Relaxed surfaces of VPt3 (Pm-3m)

Miller indices refer to the conventional cell with roughly a = 3.8 Å. A slab's termination, or an adsorbate's site, needn't be the most stable one. Unless it was free, the lattice is the bulk crystal's, which may come from another functional.

A (111) slab (15 Pt and 5 V atoms, net moment 4.4 μB), relaxed in LDA:
20
Lattice="5.4346 0 0 2.7173 4.7065 0 0 0 23.4346" pbc="T T F"
Pt 4.104 2.369 7.286
Pt 6.765 2.369 7.286
Pt 5.435 4.674 7.286
V 0 0 7.372
V 5.435 3.138 9.326
Pt 1.359 0.785 9.519
Pt 4.075 0.785 9.519
Pt 2.717 3.137 9.519
V 2.717 1.569 11.717
Pt 5.435 1.569 11.717
Pt 4.076 3.922 11.717
Pt 6.793 3.922 11.717
Pt 2.717 0.001 13.916
Pt 1.359 2.353 13.916
Pt 4.075 2.353 13.916
V 0 0 14.108
Pt 1.331 0.768 16.148
Pt 4.104 0.768 16.148
V 5.435 3.138 16.063
Pt 2.717 3.17 16.148

A (221) slab (48 Pt and 16 V atoms, net moment 13 μB), relaxed in LDA:
64
Lattice="5.4346 0 0 0 16.3037 0 0 0 24.8075" pbc="T T F"
Pt 1.414 1.246 7.393
Pt 4.02 1.246 7.393
Pt 2.717 7.097 8.041
Pt 0 15.345 8.023
V 0 7.053 8.068
V 2.717 15.49 8.091
Pt 1.386 4.89 8.544
Pt 4.049 4.89 8.544
Pt 1.332 13.172 8.611
Pt 4.102 13.172 8.611
V 2.717 2.659 8.971
Pt 0 2.685 9.228
Pt 2.717 10.914 9.211
V 0 10.969 9.281
Pt 1.325 8.705 9.609
Pt 4.109 8.705 9.609
Pt 1.348 0.444 9.974
Pt 4.087 0.444 9.974
V 2.717 6.264 10.348
Pt 0 6.351 10.435
V 0 14.446 10.393
Pt 2.717 14.505 10.593
Pt 1.352 4.055 11.138
Pt 4.082 4.055 11.138
Pt 1.357 12.271 11.17
Pt 4.077 12.271 11.17
V 2.717 9.933 11.594
Pt 0 9.96 11.66
V 0 1.842 11.789
Pt 2.717 1.804 11.831
Pt 1.366 7.711 12.295
Pt 4.068 7.711 12.295
Pt 1.366 15.838 12.513
Pt 4.068 15.838 12.513
V 0 5.404 13.019
Pt 2.717 5.442 12.977
Pt 0 13.589 13.148
V 2.717 13.617 13.214
Pt 1.357 11.279 13.638
Pt 4.077 11.279 13.638
Pt 1.352 3.191 13.67
Pt 4.082 3.191 13.67
Pt 2.717 9.045 14.214
Pt 0 0.895 14.372
V 0 9.104 14.414
V 2.717 0.982 14.46
Pt 1.348 6.802 14.833
Pt 4.087 6.802 14.833
Pt 1.325 14.844 15.198
Pt 4.109 14.844 15.198
V 0 12.581 15.526
Pt 0 4.561 15.579
Pt 2.717 12.636 15.596
V 2.717 4.587 15.837
Pt 1.332 10.378 16.196
Pt 4.102 10.378 16.196
Pt 1.386 2.356 16.263
Pt 4.049 2.356 16.263
V 0 0.193 16.74
V 2.717 8.06 16.717
Pt 2.717 0.149 16.766
Pt 0 8.205 16.784
Pt 1.414 6 17.415
Pt 4.02 6 17.415

A (110) slab (24 Pt and 8 V atoms, net moment 4.7 μB), relaxed in LDA:
32
Lattice="5.4346 0 0 0 7.6856 0 0 0 25.4291" pbc="T T F"
Pt 2.717 0 7.409
V 0 0 7.534
Pt 1.387 1.911 8.662
Pt 4.048 1.911 8.662
Pt 1.387 5.775 8.662
Pt 4.048 5.775 8.662
V 2.717 0 9.837
V 2.717 3.843 9.84
Pt 0 3.843 9.95
Pt 0 0 10.076
Pt 1.352 1.931 11.385
Pt 4.083 1.931 11.385
Pt 1.352 5.755 11.385
Pt 4.083 5.755 11.385
V 0 3.843 12.648
Pt 2.717 0 12.74
Pt 2.717 3.843 12.689
V 0 0 12.781
Pt 1.352 1.912 14.044
Pt 4.083 1.912 14.044
Pt 1.352 5.774 14.044
Pt 4.083 5.774 14.044
Pt 0 3.843 15.353
Pt 0 0 15.479
V 2.717 0 15.589
V 2.717 3.843 15.592
Pt 1.387 1.932 16.768
Pt 4.048 1.932 16.768
Pt 1.387 5.753 16.768
Pt 4.048 5.753 16.768
V 0 3.843 17.895
Pt 2.717 3.843 18.021

A (211) slab (42 Pt and 14 V atoms, net moment 10 μB), relaxed in LDA:
56
Lattice="5.4346 0 0 0 13.3119 0 0 0 25.5417" pbc="T T F"
V 0 0.118 7.479
Pt 2.717 13.268 7.453
Pt 1.329 2.256 8.101
Pt 4.105 2.256 8.101
Pt 1.328 9.108 8.259
Pt 4.107 9.108 8.259
Pt 0 11.336 8.562
V 2.717 11.164 8.735
Pt 0 4.42 8.821
V 2.717 4.451 8.913
Pt 1.38 6.64 9.541
Pt 4.055 6.64 9.541
Pt 1.353 0.029 9.743
Pt 4.081 0.029 9.743
V 0 2.305 10.292
V 0 8.848 10.361
Pt 2.717 2.252 10.458
Pt 2.717 8.781 10.487
Pt 1.357 4.464 11.198
Pt 4.078 4.464 11.198
Pt 1.358 11.064 11.179
Pt 4.077 11.064 11.179
V 2.717 6.666 11.882
Pt 0 6.677 11.967
Pt 0 13.274 12.037
V 2.717 13.3 12.016
Pt 1.359 2.219 12.771
Pt 4.076 2.219 12.771
Pt 1.359 8.875 12.771
Pt 4.076 8.875 12.771
V 0 4.45 13.526
Pt 2.717 4.475 13.505
Pt 2.717 11.072 13.575
V 0 11.084 13.659
Pt 1.36 13.286 14.343
Pt 4.074 13.286 14.343
Pt 1.359 6.685 14.362
Pt 4.075 6.685 14.362
Pt 0 2.185 15.084
Pt 0 8.968 15.055
V 2.717 2.133 15.25
V 2.717 8.901 15.18
Pt 1.364 4.408 15.799
Pt 4.07 4.408 15.799
Pt 1.338 11.109 16.001
Pt 4.097 11.109 16.001
V 0 13.298 16.628
Pt 2.717 0.017 16.721
V 0 6.585 16.807
Pt 2.717 6.413 16.979
Pt 1.389 8.641 17.283
Pt 4.045 8.641 17.283
Pt 1.388 2.181 17.441
Pt 4.046 2.181 17.441
V 2.717 4.319 18.063
Pt 0 4.481 18.089
